Relaxed structures: amorphous In40Sn37Ga23 oxide

A learned potential made each cell by melting and quenching, and DFT then relaxed it at 0 K.

A cell of the glass, with its volume free (Ga9In15O64Sn14), relaxed in r2SCAN+rVV10:
102
Lattice="10.7966 0 0 0 10.7966 0 0 0 10.7966" pbc="T T T"
O 4.663 1.466 0.074
Sn 0.63 2.74 0.485
O 6.964 10.59 0.639
O 1.896 0.974 0.904
O 9.965 1.435 0.925
O 10.296 6.425 0.949
O 5.467 7.878 0.89
Sn 8.82 4.985 1.01
In 5.375 3.208 1.128
O 0.202 8.882 1.102
O 2.61 7.521 1.183
In 2.467 5.176 1.281
O 4.005 10.024 1.417
Sn 8.086 1.322 1.665
O 7.555 6.423 1.694
In 9.056 8.078 1.709
In 0.237 10.708 1.945
Ga 5.8 9.884 1.978
O 4.471 4.997 2.057
O 7.425 3.42 2.169
O 1.146 3.756 2.232
O 8.979 10.225 2.28
Ga 3.123 0.756 2.447
O 4.171 2.331 2.659
In 5.783 6.718 2.787
O 9.508 4.877 2.944
O 6.651 0.574 3.02
Ga 2.506 7.776 3.022
O 6.729 8.713 3.082
O 1.928 6.016 3.207
O 1.407 0.798 3.42
O 9.114 1.763 3.51
In 3.662 3.966 3.84
O 4.179 7.696 3.752
O 9.257 8.08 3.875
O 4.024 10.734 3.871
Sn 0.454 4.921 3.98
Sn 8.42 3.566 4.091
O 1.547 8.91 4.073
Sn 8.146 9.831 4.078
In 5.561 1.098 4.727
O 4.953 5.372 4.744
In 0.13 1.562 4.91
O 1.977 3.953 5.022
O 7.507 5.139 5.025
O 10.203 3.601 5.121
O 9.914 10.379 5.059
Sn 10.709 8.514 5.252
O 7.148 2.548 5.414
In 2.83 10.173 5.439
O 4.564 2.872 5.503
O 0.266 6.484 5.48
Ga 4.409 7.048 5.514
O 7.145 10.497 5.67
Ga 5.992 4.111 5.788
O 6.211 7.609 5.844
O 1.886 1.149 6.276
O 4.695 0.253 6.475
O 3.941 8.65 6.488
O 2.958 6.347 6.578
Ga 2.24 4.665 6.697
Sn 7.553 6.417 6.699
O 9.234 7.989 6.731
O 1.215 9.303 6.78
In 8.092 1.164 6.939
O 10.156 1.556 6.933
In 5.846 9.349 7.219
In 3.811 1.92 7.321
Ga 10.484 6.318 7.31
O 6.206 4.923 7.454
O 8.968 5.353 7.573
O 0.743 4.831 7.708
O 3.376 3.913 7.935
In 2.575 7.946 7.867
Sn 0.816 0.48 7.984
O 8.224 2.773 8.23
O 5.723 2.004 8.339
O 7.155 7.729 8.276
In 10.111 3.483 8.362
O 7.478 10.47 8.366
O 2.769 0.655 8.718
Sn 8.972 8.829 8.696
O 10.707 7.46 8.809
O 10.249 10.281 8.981
Sn 6.701 3.7 9.066
O 0.648 2.107 9.276
Ga 3.604 5.147 9.342
O 4.259 6.982 9.258
O 5.06 9.685 9.319
O 2.144 8.812 9.685
Sn 6.148 0.577 9.789
O 7.641 5.171 10.126
O 1.969 5.794 10.131
O 5.109 4.394 10.156
In 6.663 7.023 10.225
Ga 2.965 1.581 10.277
O 8.387 8.256 10.508
O 10.01 3.957 10.569
Sn 0.839 7.474 10.632
O 7.103 2.29 10.71
Sn 3.9 8.618 10.675
O 2.566 3.367 10.752

A cell of the glass, with its volume free (Ga9In15O64Sn14), relaxed in r2SCAN+rVV10:
102
Lattice="10.9455 0 0 0 10.9455 0 0 0 10.9455" pbc="T T T"
O 7.703 1.911 0.098
O 5.314 2.982 0.304
In 4.093 4.913 0.476
O 8.906 6.357 0.483
In 7.144 3.914 0.647
O 2.736 6.58 0.638
O 3.721 9.762 0.685
In 7.668 10.837 0.798
O 9.962 3.424 1.122
In 1.599 9.864 1.296
In 4.059 1.62 1.382
Ga 1.005 3.354 1.403
O 0.332 8.086 1.365
Ga 9.389 8.308 1.524
O 2.886 3.492 1.641
O 6.282 7.951 1.566
O 0.624 5.291 1.772
O 5.778 10.905 2.03
O 2.383 0.699 2.106
Sn 9.591 5.202 2.073
Sn 4.688 9.093 2.321
O 8.645 9.807 2.316
O 7.726 4.596 2.522
O 5.009 5.19 2.507
Sn 1.807 6.808 2.475
O 2.724 8.567 2.753
O 9.048 7.06 2.91
O 5.033 2.337 3.142
O 0.404 2.684 3.128
In 6.671 6.387 3.115
O 0.296 10.524 3.142
Ga 1.319 1.154 3.55
O 7.853 1.487 3.574
Sn 4.07 4.006 3.794
O 2.528 5.396 3.8
O 5.275 7.765 3.803
Sn 5.979 0.772 3.955
O 9.992 4.913 4.104
O 4.313 10.29 4.213
In 8.891 10.534 4.21
O 0.88 7.353 4.342
O 2.683 2.681 4.572
In 1.043 4.098 4.596
In 8.921 2.894 4.725
O 6.897 10.091 4.775
Sn 9.698 6.883 4.898
In 0.755 9.51 4.871
O 7.701 6.505 5.12
O 9.718 8.863 5.208
O 1.379 0.6 5.396
Sn 5.33 8.943 5.359
O 9.627 0.999 5.553
O 4.904 4.278 5.646
O 5.296 1.227 5.835
O 10.607 3.335 6.036
In 3.222 1.295 6.126
O 3.794 7.647 6.091
O 7.523 3.27 6.219
Sn 1.838 7.021 6.296
O 1.948 4.993 6.461
Ga 5.728 2.847 6.629
O 10.81 6.394 6.553
O 1.518 8.94 6.694
O 6.153 8.365 7.048
Sn 10.903 1.404 7.056
In 7.113 6.313 7.062
Ga 0.178 4.621 7.442
O 3.889 2.662 7.593
In 3.675 4.732 7.629
O 8.922 5.049 7.599
O 2.115 0.779 7.917
O 0.985 2.948 8.001
Ga 8.165 3.357 8.042
O 5.298 5.919 7.993
O 10.797 10.548 7.972
Sn 4.455 7.788 8.083
O 2.622 6.854 8.327
Ga 1.744 9.947 8.286
O 9.421 2.02 8.431
O 6.411 2.767 8.434
O 3.677 9.659 8.377
O 7.752 7.008 8.936
Sn 2.457 2.353 9.257
O 0.295 5.191 9.277
O 10.461 7.64 9.301
Sn 9.376 5.928 9.455
O 3.137 4.224 9.641
In 10.026 9.615 9.63
Ga 5.92 1.786 9.91
O 8.545 4.043 9.914
O 5.213 8.261 9.879
Ga 4.517 10.12 10.005
In 1.369 7.032 10.055
O 1.329 9.403 10.07
O 6.209 10.907 10.068
O 3.868 1.152 10.161
Sn 9.735 2.227 10.452
O 0.935 2.318 10.716
Sn 6.832 7.419 10.664
O 9.771 0.27 10.93
O 6.059 5.588 10.911
O 8.351 8.888 10.88

A cell of the glass, with its volume free (Ga8In16O64Sn14), relaxed in r2SCAN+rVV10:
102
Lattice="10.8543 0 0 0 10.8543 0 0 0 10.8543" pbc="T T T"
In 1.479 1.825 0.02
O 1.773 9.485 0.389
O 5.689 0.133 0.533
O 4.532 4.734 0.533
O 9.842 8.336 0.475
Ga 5.067 2.902 0.575
O 6.918 8.02 0.629
O 9.355 5.776 0.711
O 8.57 10.566 0.839
O 0.826 3.558 1.038
Sn 2.517 4.747 1.011
O 1.525 6.566 0.955
O 3.274 2.372 1.091
In 8.447 4.023 1.113
Sn 10.661 10.059 1.192
In 5.299 9.092 1.339
O 9.2 2.127 1.354
O 0.963 0.847 1.867
In 8.114 6.991 1.87
O 7.043 5.166 2.037
Sn 2.357 8.326 1.993
O 6.088 2.575 2.06
O 4.177 7.412 2.108
In 7.524 0.856 2.509
O 3.573 10.008 2.589
Sn 10.687 2.48 2.746
O 0.506 8.873 2.718
In 2.876 1.255 2.846
O 2.92 4.9 2.998
O 9.523 4.041 3.149
O 6.449 9.944 3.095
O 9.744 0.793 3.532
Sn 6.402 4.017 3.536
Ga 3.923 6.359 3.629
O 1.495 2.584 3.899
O 8.52 7.061 3.868
O 2.413 7.66 3.961
O 4.455 1.198 4.115
O 5.689 5.967 4.133
O 7.267 2.168 4.199
O 0.289 5.937 4.295
Sn 4.872 10.119 4.384
Ga 0.577 7.791 4.474
Ga 9.444 5.307 4.7
O 4.938 3.677 4.9
In 1.759 4.465 4.855
O 7.695 4.62 5.03
O 5.138 8.254 5.039
Sn 6.972 7.389 5.101
Ga 10.232 0.143 5.17
O 10.479 9.183 5.308
O 3.131 9.912 5.478
O 3.4 5.839 5.553
Ga 5.184 1.951 5.691
O 10.079 3.624 5.841
Sn 8.236 2.808 5.874
O 5.817 0.104 6.083
Ga 5.041 5.099 6.126
In 3.201 7.939 6.086
O 8.765 0.835 6.199
O 7.889 8.749 6.26
O 0.628 0.875 6.356
O 9.239 6.422 6.404
O 1.133 7.403 6.435
O 6.345 6.366 6.717
O 3.682 2.051 6.769
O 6.493 2.664 6.806
In 2.664 0.331 6.985
O 1.5 4.166 7.025
In 10.151 8.249 7.202
Sn 7.467 10.45 7.183
Ga 10.394 3.851 7.728
O 8.389 4.108 7.812
O 4.696 4.602 7.909
Sn 7.962 6.06 7.935
In 1.672 6.029 8.007
O 3.415 7.369 8.119
O 1.37 9.856 8.09
Sn 0.053 0.538 8.278
In 3.112 3.281 8.334
O 9.338 10.031 8.269
O 9.953 2.254 8.645
O 7.217 1.044 8.728
In 6.475 3.489 8.712
O 3.795 10.418 8.715
O 6.551 9.456 8.791
O 1.815 1.7 8.869
O 10.73 5.223 8.962
O 9.04 7.405 8.958
O 0.961 7.648 9.215
O 6.673 5.628 9.422
Sn 2.608 8.876 9.43
Sn 5.464 0.273 9.466
O 4.819 2.289 9.616
O 2.612 4.92 9.701
In 4.666 6.19 9.692
In 8.149 8.983 10.109
In 8.7 1.433 10.248
O 10.718 0.438 10.35
O 7.309 3.009 10.542
Sn 10.699 6.651 10.484
O 4.125 8.121 10.524

A cell of the glass, with its volume free (Ga9In15O64Sn14), relaxed in r2SCAN+rVV10:
102
Lattice="10.9063 0 0 0 10.9063 0 0 0 10.9063" pbc="T T T"
Sn 1.045 -0.001 0.006
In 9.664 8.202 0.066
O 10.806 1.74 0.177
O 4.274 4.614 0.23
O 2.945 0.024 0.687
O 5.086 1.88 0.705
O 9.503 4.417 0.877
O 7.98 9.117 0.891
O 3.681 7.475 1.009
O 7.975 1.212 1.144
O 6.102 6.234 1.217
O 5.535 9.8 1.152
Ga 7.858 5.39 1.347
O 2.349 2.755 1.414
In 0.265 3.36 1.514
O 6.946 3.671 1.476
O 1.293 5.357 1.46
Sn 3.697 9.394 1.842
In 4.783 3.615 1.895
O 1.737 8.634 2.006
O 0.758 0.26 2.127
O 10.137 8.051 2.234
Ga 2.433 1.187 2.437
In 7.214 10.328 2.377
Sn 2.316 6.7 2.505
Sn 8.13 2.547 2.717
O 3.757 0.052 3.146
O 7.977 6.115 3.075
In 5.664 6.867 3.072
O 10.011 2.966 3.19
O 3.635 5.201 3.153
Sn 0.306 9.528 3.194
Ga 8.742 7.82 3.462
O 3.874 7.981 3.463
O 6.945 8.599 3.675
O 7.429 0.944 3.834
O 4.72 2.813 3.788
O 9.297 9.813 3.925
O 2.154 2 4.185
O 7.371 3.643 4.248
O 1.417 7.002 4.399
Sn 3.015 3.811 4.532
O 1.091 4.47 4.561
O 1.573 9.853 4.639
Ga 10.79 3.084 4.994
O 5.824 6.4 5.044
O 9.391 7.094 5.111
In 3.309 0.404 5.184
O 10.246 1.372 5.281
In 7.766 5.51 5.342
Sn 8.628 0.22 5.43
Sn 5.997 2.778 5.427
In 2.747 8.299 5.354
In 6.087 8.375 5.739
Sn 0.193 6.009 5.756
O 9.677 4.434 5.906
O 4.375 9.511 5.868
O 4.189 3.951 6.109
O 4.954 1.272 6.2
O 7.6 1.678 6.528
O 7.308 9.908 6.475
O 0.96 2.687 6.655
O 1.993 0.149 6.822
O 6.751 4.123 6.831
O 9.968 10.304 6.751
O 7.449 7.124 6.948
Ga 0.249 0.906 6.966
O 0.1 7.526 7.139
In 9.167 8.481 7.092
O 1.477 5.445 7.298
O 2.782 8.15 7.441
In 8.582 3.259 7.716
In 6.188 0.472 7.768
Ga 1.421 3.72 8.042
In 4.882 4.064 8.085
O 9.937 1.634 8.272
Sn 2.774 10.006 8.3
O 8.93 5.191 8.522
Sn 1.451 7.178 8.651
O 3.047 3.371 8.935
Sn 7.494 6.658 8.924
O 4.549 10.617 8.911
O 5.599 2.276 8.986
O 8.578 8.362 9.077
O 5.899 5.464 9.186
O 1.944 0.806 9.298
O 3.028 6.241 9.502
O 7.27 0.125 9.652
O 0.531 4.096 9.661
O 5.927 7.98 9.676
O 1.656 9.055 9.666
O 8.143 2.771 9.796
In 3.803 1.518 10.005
Sn 9.18 1.049 10.099
Ga 9.935 5.194 10.116
O 0.08 6.787 10.084
O 10.175 10.195 10.416
Ga 6.667 9.446 10.524
Sn 4.791 6.511 10.566
Ga 6.643 2.248 10.712
In 2.303 4.596 10.67
O 8.389 6.403 10.78

A cell of the glass, with its volume free (Ga9In15O64Sn14), relaxed in r2SCAN+rVV10:
102
Lattice="10.9227 0 0 0 10.9227 0 0 0 10.9227" pbc="T T T"
Ga 3.947 4.015 0.004
O 7.74 10.269 0.012
O 5.276 8.832 0.339
O 6.948 3.598 0.497
O 8.896 1.905 0.607
O 2.44 10.448 0.739
O 10.137 8.811 0.768
Ga 0.805 4.992 1.045
Sn 1.256 8.741 0.997
O 2.752 5.095 1.122
In 4.225 6.945 1.052
In 9.505 10.856 1.133
O 5.622 0.543 1.193
O 7.519 7.858 1.165
O 9.262 5.248 1.417
O 4.014 2.821 1.542
O 0.463 6.761 1.539
Sn 8.395 3.5 1.808
Sn 6.615 9.68 1.782
Sn 9.302 7.232 1.856
O 0.286 10.675 2.367
In 2.211 0.683 2.468
Ga 5.273 1.889 2.556
O 2.464 8.071 2.593
O 5.015 6.052 2.759
O 8.155 10.552 2.813
O 6.987 2.478 2.921
O 0.837 4.648 2.868
In 3.239 4.093 3.034
O 9.589 2.647 3.145
O 5.499 8.824 3.29
O 4.182 0.52 3.418
O 10.573 8.156 3.409
O 1.891 2.358 3.627
O 8.174 7.008 3.552
Sn 1.138 6.671 3.66
Ga 0.239 3.229 3.844
Sn 6.159 7.052 4.056
In 8.198 1.415 4.316
O 4.67 2.902 4.296
O 2.701 5.541 4.323
In 3.469 8.924 4.295
Sn 0.027 9.926 4.303
O 1.949 10.482 4.412
O 10.499 5.944 4.79
O 10.128 0.676 5.007
Ga 9.213 7.265 5.117
O 6.574 5.5 5.235
Sn 3.847 1.139 5.313
O 1.873 7.749 5.279
O 7.031 0.118 5.52
O 10.715 3.309 5.625
O 4.564 7.454 5.709
O 7.3 8.026 5.712
O 9.755 8.987 5.702
O 7.541 2.736 5.89
Sn 5.804 3.772 5.86
O 4.234 10.135 5.915
Ga 8.053 9.681 6.105
Sn 2.928 6.1 6.227
Ga 10.423 4.95 6.428
In 0.422 1.543 6.485
O 2.499 1.664 6.643
O 3.972 4.409 6.577
O 5.105 1.95 6.758
O 9.098 6.339 6.863
O 1.255 5.299 7.011
In 6.947 6.518 7.174
In 6.998 1.23 7.437
Sn 4.356 8.822 7.408
O 0.504 10.578 7.504
O 6.335 4.635 7.719
O 8.467 10.583 7.711
O 3.068 7.294 7.894
In 3.727 2.743 8.167
O 9.905 4.431 8.321
O 6.005 8.106 8.251
O 0.645 2.208 8.479
O 3.267 9.825 8.741
Sn 9.981 9.819 8.748
Ga 9.529 6.298 8.802
In 1.039 4.416 8.926
O 7.849 2.479 8.983
O 8.999 8.161 8.952
Sn 1.588 0.251 9.133
O 5.884 0.253 9.066
Ga 1.822 7.611 9.199
O 2.974 4.255 9.35
O 7.746 6.129 9.48
O 0.387 6.446 9.454
O 0.871 9.184 9.628
In 9.825 2.524 9.674
Sn 6.562 4.482 9.686
O 3.056 1.368 9.753
O 5.186 2.95 9.768
In 7.125 8.319 10.037
O 10.493 0.383 10.053
In 4.323 10.616 10.425
In 6.86 1.434 10.56
O 5.103 5.54 10.647
O 0.291 3.704 10.822
O 2.628 7.697 10.843

A cell of the glass, with its volume free (Ga9In15O64Sn14), relaxed in r2SCAN+rVV10:
102
Lattice="10.9304 0 0 0 10.9304 0 0 0 10.9304" pbc="T T T"
O 0.143 5.588 0
O 7.254 3.603 0.085
In 5.907 6.358 0.232
Sn 4.017 8.8 0.24
O 4.799 10.684 0.292
O 10.655 10.286 0.395
O 2.112 3.998 0.656
O 7.722 7.134 0.867
In 1.763 0.151 0.955
O 7.758 10.406 1.139
O 9.539 3.861 1.264
O 5.066 4.913 1.467
Sn 3.996 3.165 1.571
O 10.402 7.969 1.637
O 2.445 9.21 1.558
In 5.982 0.368 1.834
Sn 9.484 0.382 1.759
O 1.829 6.36 1.809
Sn 0.288 4.79 1.889
O 5.007 7.926 1.873
O 3.021 1.477 2.006
O 5.753 2.345 2.12
In 7.502 3.501 2.183
O 0.379 0.951 2.349
Ga 8.827 7.232 2.346
Ga 1.199 8.078 2.345
In 3.748 6.034 2.722
O 8.441 1.743 2.886
O 9.826 5.83 3.113
O 3.463 3.951 3.385
O 0.726 3.782 3.552
O 7.844 8.159 3.558
O 5.655 10.397 3.629
In 1.723 1.824 3.681
O 9.377 10.439 3.74
Sn 5.805 8.323 3.763
O 7.361 4.422 4.045
O 5.262 6.435 4.051
O 0.93 8.434 4.087
O 2.279 6.174 4.331
O 2.395 0.025 4.514
Ga 9.056 1.32 4.63
In 9.344 4.792 4.849
O 4.088 8.746 4.789
Ga 2.106 4.442 4.876
Ga 8.236 9.505 4.955
Sn 0.54 10.048 5.123
O 10.911 1.004 5.178
In 5.674 4.79 5.175
Sn 4.29 10.711 5.222
O 4.763 1.668 5.5
O 9.257 2.899 5.608
In 2.56 7.663 5.591
O 6.615 8.889 5.605
O 2.048 2.675 5.656
O 7.899 0.451 5.877
O 3.723 4.566 6.032
O 9.741 9.152 6.012
O 0.449 4.694 6.179
O 1.773 9.306 6.515
Ga 3.752 2.673 6.635
In 0.17 2.541 6.654
O 8.872 5.648 6.687
O 6.01 6.112 6.828
O 4.657 10.22 7.221
In 5.648 8.35 7.395
O 3.569 7.436 7.542
O 5.109 3.498 7.739
Sn 7.917 1.112 7.766
O 0.134 7.256 7.823
O 9.971 1.335 7.895
Sn 10.525 5.381 7.877
Sn 9.52 8.686 7.945
In 4.269 5.485 7.993
Ga 7.518 5.936 8.01
O 7.647 7.832 8.035
O 2.898 1.883 8.152
O 7.936 3.02 8.505
In 1.879 8.601 8.466
O 0.174 9.849 8.492
O 8.439 10.368 8.839
O 6.193 1.167 8.934
O 0.119 3.614 8.871
In 4.267 0.368 9.032
O 2.507 4.964 9.058
O 8.972 5.381 9.244
O 6.093 5.346 9.317
Sn 6.053 3.176 9.454
Sn 10.463 0.4 9.607
Sn 2.175 3.064 9.68
O 2.948 9.858 9.745
O 9.35 8.172 9.88
O 5.711 8.39 9.887
O 1.266 1.37 10.236
Sn 9.168 3.57 10.201
O 1.442 7.673 10.266
O 4.22 2.761 10.434
In 7.589 9.038 10.498
Ga 2.14 5.96 10.715
O 3.829 6.794 10.729
O 9.318 1.604 10.757
Ga 10.643 7.423 10.807
